Relaxed structures: P42/mnm TiO2(100) on I4/mcm SrS2(100)

7 cells of TiO2(100) on 2 of SrS2(100), with [01-3] along [011]; the film is strained by +2.5% and −4.3% in the plane and +0.5% along its normal. The learned potential PET-MAD placed the film on the substrate, for up to three pairs of terminations. DFT then relaxed up to 6 Å on each side of the interface, with the rest of the substrate held and the rest of the film rigid, and the same atoms of each slab alone.

The interface (112 O, 48 S, 24 Sr and 56 Ti atoms), relaxed in r2SCAN+rVV10:
240
Lattice="6.1029 7.6353 0 -6.1029 7.6353 0 0 0 50.4" pbc="T T F"
S -0.886 3.818 7.047
S -5.211 7.635 7.046
S 0.892 7.635 7.046
S -0.886 11.453 7.047
Sr -3.047 5.727 7.941
Sr 3.056 5.727 7.941
Sr -3.05 9.545 7.943
Sr 3.053 9.545 7.943
S 0.667 3.82 8.482
S -0.66 7.636 8.477
S 5.442 7.636 8.477
S 0.667 11.455 8.482
S -2.348 3.818 10.164
S -3.752 7.637 10.163
S 2.351 7.637 10.163
S -2.348 11.454 10.164
Sr 0.003 1.909 10.86
Sr 0 5.726 10.861
Sr 0.003 9.544 10.86
Sr 0 13.361 10.861
S 2.275 3.819 11.666
S -2.271 7.639 11.666
S 3.831 7.639 11.666
S 2.275 11.455 11.666
S -0.743 3.818 13.197
S -5.36 7.635 13.197
S 0.743 7.635 13.197
S -0.743 11.453 13.197
Sr -3.051 5.726 13.941
Sr 3.051 5.726 13.941
Sr -3.051 9.544 13.941
Sr 3.051 9.544 13.941
S 0.743 3.818 14.684
S -0.743 7.635 14.684
S 5.359 7.635 14.684
S 0.743 11.453 14.684
S -2.308 3.818 16.248
S -3.795 7.635 16.248
S 2.308 7.635 16.248
S -2.308 11.453 16.248
Sr 0 1.909 16.992
Sr 0 5.726 16.992
Sr 0 9.544 16.992
Sr 0 13.362 16.992
S 2.308 3.818 17.735
S -2.308 7.635 17.735
S 3.795 7.635 17.735
S 2.308 11.453 17.735
S -5.385 7.643 19.185
S 0.79 7.647 19.197
S -0.803 3.828 19.311
S -0.783 11.425 19.355
Sr 3.025 5.753 20.019
Sr -3.091 5.748 20.053
Sr -3.053 9.527 20.147
Sr 3.041 9.527 20.051
S 5.38 7.642 20.721
S 0.746 3.844 20.751
S -0.649 7.737 20.791
S 0.722 11.339 20.829
S -4.135 7.62 22.192
S 2.323 7.629 22.393
S -2.294 3.821 22.465
S -2.607 11.661 22.506
Sr -0.095 5.818 22.897
Sr -0.035 13.2 22.967
Sr 0.049 2.017 23.118
S -2.328 7.818 23.149
Sr 0.017 9.396 23.436
S 3.988 7.486 23.632
S 2.249 11.375 23.836
S 2.251 4.432 24.144
O 1.486 1.896 25.112
O -0.296 6.96 25.141
O -1.531 10.604 25.096
O -2.996 6.244 25.348
O -1.153 1.94 25.366
O 1.966 8.503 25.36
O 0.312 12.688 25.35
Ti 3.711 8.33 25.955
Ti 2.074 12.601 26.035
Ti -3.178 10.356 26.068
Ti -1.494 6.127 26.396
Ti 1.14 7.202 26.364
Ti -0.511 11.412 26.433
Ti 0.294 1.534 26.485
O 2.882 6.716 26.937
O 5.438 7.646 26.912
O -2.343 4.489 26.996
O 1.168 10.95 26.99
O 0.24 5.588 27.123
O -4.028 8.981 27.317
O 2.393 4.05 27.372
O -1.636 10.056 27.382
O -0.177 2.914 27.641
O -4.564 6.2 27.583
O 3.308 9.475 27.579
O -1.108 12.71 27.618
O -1.928 7.35 27.651
O 0.593 8.377 27.659
Ti 3.327 5.517 28.419
Ti -1.886 3.308 28.483
Ti 0.763 4.36 28.483
Ti -3.653 7.645 28.532
Ti 1.682 9.773 28.501
Ti -0.115 14.139 28.485
Ti -1.061 8.865 28.64
O -0.898 4.645 29.41
O 1.733 5.72 29.405
O 4.294 6.835 29.364
O -5.329 7.898 29.413
O 2.577 11.188 29.4
O 0.04 10.122 29.483
O -2.656 8.905 29.601
O -1.353 1.918 29.897
O 1.282 2.989 29.872
O -3.09 6.245 29.895
O -0.457 7.354 29.921
O 2.151 8.444 29.873
O -2.218 11.707 29.858
O 0.393 12.827 29.88
Ti 0.297 1.641 30.827
Ti -1.447 6.004 30.827
Ti 1.168 7.095 30.827
Ti 3.784 8.186 30.827
Ti -3.191 10.367 30.827
Ti -0.575 11.458 30.827
Ti 2.04 12.549 30.827
O -2.419 4.64 31.769
O 0.196 5.731 31.769
O 2.812 6.821 31.769
O 5.427 7.912 31.769
O -4.163 9.003 31.769
O -1.547 10.094 31.769
O 1.068 11.184 31.769
O -0.241 3.009 32.184
O 2.375 4.1 32.184
O -4.6 6.282 32.184
O -1.985 7.372 32.184
O 0.631 8.463 32.184
O 3.246 9.554 32.184
O -1.113 12.826 32.184
Ti -1.885 3.276 33.131
Ti 0.731 4.367 33.131
Ti 3.346 5.458 33.131
Ti -3.628 7.639 33.131
Ti -1.013 8.73 33.131
Ti 1.603 9.821 33.131
Ti -0.141 14.184 33.131
O -0.908 4.638 34.077
O 1.707 5.729 34.077
O 4.323 6.82 34.077
O -5.267 7.91 34.077
O -2.652 9.001 34.077
O -0.036 10.092 34.077
O 2.579 11.183 34.077
O -1.343 1.908 34.491
O 1.273 2.998 34.491
O -3.087 6.271 34.491
O -0.471 7.362 34.491
O 2.144 8.452 34.491
O -2.215 11.725 34.491
O 0.401 12.815 34.491
Ti 0.297 1.641 35.439
Ti -1.447 6.004 35.439
Ti 1.168 7.095 35.439
Ti 3.784 8.186 35.439
Ti -3.191 10.367 35.439
Ti -0.575 11.458 35.439
Ti 2.04 12.549 35.439
O -2.419 4.64 36.381
O 0.196 5.731 36.381
O 2.812 6.821 36.381
O 5.427 7.912 36.381
O -4.163 9.003 36.381
O -1.547 10.094 36.381
O 1.068 11.184 36.381
O -0.241 3.009 36.797
O 2.375 4.1 36.797
O -4.6 6.282 36.797
O -1.985 7.372 36.797
O 0.631 8.463 36.797
O 3.246 9.554 36.797
O -1.113 12.826 36.797
Ti -1.885 3.276 37.743
Ti 0.731 4.367 37.743
Ti 3.346 5.458 37.743
Ti -3.628 7.639 37.743
Ti -1.013 8.73 37.743
Ti 1.603 9.821 37.743
Ti -0.141 14.184 37.743
O -0.895 4.608 38.685
O 1.72 5.699 38.685
O 4.336 6.789 38.685
O -5.254 7.88 38.685
O -2.639 8.971 38.685
O -0.023 10.062 38.685
O 2.592 11.152 38.685
O -1.331 1.883 39.135
O 1.284 2.974 39.135
O -3.075 6.246 39.135
O -0.459 7.337 39.135
O 2.156 8.427 39.135
O -2.203 11.7 39.135
O 0.413 12.79 39.135
Ti 0.287 1.67 40.08
Ti -1.456 6.033 40.08
Ti 1.159 7.124 40.08
Ti 3.775 8.214 40.08
Ti -3.2 10.396 40.08
Ti -0.585 11.487 40.08
Ti 2.031 12.578 40.08
O -2.373 4.53 40.968
O 0.243 5.621 40.968
O 2.858 6.712 40.968
O 5.474 7.803 40.968
O -4.116 8.893 40.968
O -1.501 9.984 40.968
O 1.115 11.075 40.968
O -0.155 2.786 41.513
O 2.46 3.877 41.513
O -4.514 6.059 41.513
O -1.899 7.149 41.513
O 0.717 8.24 41.513
O 3.332 9.331 41.513
O -1.027 12.603 41.513
Ti -1.91 3.349 42.306
Ti 0.705 4.44 42.306
Ti 3.321 5.531 42.306
Ti -3.654 7.712 42.306
Ti -1.038 8.803 42.306
Ti 1.577 9.894 42.306
Ti -0.167 14.257 42.306
O -0.789 4.332 43.344
O 1.826 5.423 43.344
O 4.442 6.514 43.344
O -5.148 7.604 43.344
O -2.533 8.695 43.344
O 0.083 9.786 43.344
O 2.698 10.877 43.344

The strained slab of P42/mnm TiO2(100) alone (112 O and 56 Ti atoms), relaxed in r2SCAN+rVV10:
168
Lattice="6.1029 7.6353 0 -6.1029 7.6353 0 0 0 32" pbc="T T F"
O -1.228 1.616 6.94
O 1.387 2.707 6.94
O -2.972 5.979 6.94
O -0.357 7.07 6.94
O 2.259 8.16 6.94
O -2.1 11.433 6.94
O 0.515 12.524 6.94
Ti 0.266 1.725 7.977
Ti -1.478 6.088 7.977
Ti 1.138 7.179 7.977
Ti 3.753 8.27 7.977
Ti -3.221 10.451 7.977
Ti -0.606 11.542 7.977
Ti 2.01 12.633 7.977
O -2.342 4.44 8.775
O 0.273 5.53 8.775
O 2.889 6.621 8.775
O 5.504 7.712 8.775
O -4.086 8.803 8.775
O -1.471 9.893 8.775
O 1.145 10.984 8.775
O -0.196 2.906 9.324
O 2.419 3.997 9.324
O -4.555 6.178 9.324
O -1.94 7.269 9.324
O 0.676 8.36 9.324
O 3.291 9.45 9.324
O -1.068 12.723 9.324
Ti -1.892 3.319 10.208
Ti 0.724 4.409 10.209
Ti 3.339 5.5 10.209
Ti -3.636 7.682 10.209
Ti -1.02 8.772 10.209
Ti 1.596 9.863 10.209
Ti -0.148 14.226 10.208
O -0.905 4.634 11.149
O 1.71 5.725 11.149
O 4.326 6.816 11.149
O -5.265 7.906 11.149
O -2.649 8.997 11.149
O -0.034 10.088 11.149
O 2.582 11.179 11.149
O -1.342 1.906 11.605
O 1.273 2.997 11.605
O -3.086 6.269 11.605
O -0.471 7.36 11.605
O 2.145 8.45 11.605
O -2.214 11.723 11.605
O 0.401 12.813 11.605
Ti 0.292 1.657 12.543
Ti -1.452 6.02 12.543
Ti 1.163 7.111 12.543
Ti 3.779 8.202 12.543
Ti -3.196 10.383 12.543
Ti -0.58 11.474 12.543
Ti 2.035 12.565 12.543
O -2.424 4.656 13.485
O 0.191 5.747 13.485
O 2.807 6.837 13.485
O 5.422 7.928 13.485
O -4.168 9.019 13.485
O -1.552 10.11 13.485
O 1.063 11.2 13.485
O -0.246 3.025 13.9
O 2.37 4.116 13.9
O -4.605 6.298 13.9
O -1.99 7.388 13.9
O 0.626 8.479 13.9
O 3.241 9.57 13.9
O -1.118 12.842 13.9
Ti -1.89 3.292 14.847
Ti 0.726 4.383 14.847
Ti 3.341 5.474 14.847
Ti -3.633 7.655 14.847
Ti -1.018 8.746 14.847
Ti 1.598 9.837 14.847
Ti -0.146 14.2 14.847
O -0.913 4.654 15.792
O 1.702 5.745 15.792
O 4.318 6.836 15.792
O -5.272 7.926 15.792
O -2.657 9.017 15.792
O -0.041 10.108 15.792
O 2.574 11.199 15.792
O -1.348 1.924 16.207
O 1.268 3.014 16.207
O -3.091 6.287 16.207
O -0.476 7.378 16.207
O 2.14 8.468 16.207
O -2.22 11.741 16.207
O 0.396 12.831 16.207
Ti 0.292 1.657 17.155
Ti -1.452 6.02 17.155
Ti 1.163 7.111 17.155
Ti 3.779 8.202 17.155
Ti -3.196 10.383 17.155
Ti -0.58 11.474 17.155
Ti 2.035 12.565 17.155
O -2.424 4.656 18.097
O 0.191 5.747 18.097
O 2.807 6.837 18.097
O 5.422 7.928 18.097
O -4.168 9.019 18.097
O -1.552 10.11 18.097
O 1.063 11.2 18.097
O -0.246 3.025 18.512
O 2.37 4.116 18.512
O -4.605 6.298 18.512
O -1.99 7.388 18.512
O 0.626 8.479 18.512
O 3.241 9.57 18.512
O -1.118 12.842 18.512
Ti -1.89 3.292 19.459
Ti 0.726 4.383 19.459
Ti 3.341 5.474 19.459
Ti -3.633 7.655 19.459
Ti -1.018 8.746 19.459
Ti 1.598 9.837 19.459
Ti -0.146 14.2 19.459
O -0.9 4.624 20.401
O 1.715 5.715 20.401
O 4.331 6.805 20.401
O -5.259 7.896 20.401
O -2.644 8.987 20.401
O -0.028 10.078 20.401
O 2.587 11.168 20.401
O -1.336 1.899 20.851
O 1.279 2.99 20.851
O -3.08 6.262 20.851
O -0.464 7.353 20.851
O 2.151 8.443 20.851
O -2.208 11.716 20.851
O 0.408 12.806 20.851
Ti 0.282 1.686 21.796
Ti -1.461 6.049 21.796
Ti 1.154 7.14 21.796
Ti 3.77 8.23 21.796
Ti -3.205 10.412 21.796
Ti -0.59 11.503 21.796
Ti 2.026 12.594 21.796
O -2.378 4.546 22.683
O 0.238 5.637 22.683
O 2.853 6.728 22.683
O 5.469 7.819 22.683
O -4.121 8.909 22.683
O -1.506 10 22.683
O 1.11 11.091 22.683
O -0.16 2.802 23.229
O 2.455 3.893 23.229
O -4.519 6.075 23.229
O -1.904 7.165 23.229
O 0.712 8.256 23.229
O 3.327 9.347 23.229
O -1.032 12.619 23.229
Ti -1.915 3.365 24.022
Ti 0.7 4.456 24.022
Ti 3.316 5.547 24.022
Ti -3.659 7.728 24.022
Ti -1.043 8.819 24.022
Ti 1.572 9.91 24.022
Ti -0.171 14.273 24.022
O -0.794 4.348 25.059
O 1.821 5.439 25.059
O 4.437 6.53 25.059
O -5.153 7.62 25.059
O -2.538 8.711 25.059
O 0.078 9.802 25.059
O 2.693 10.893 25.059
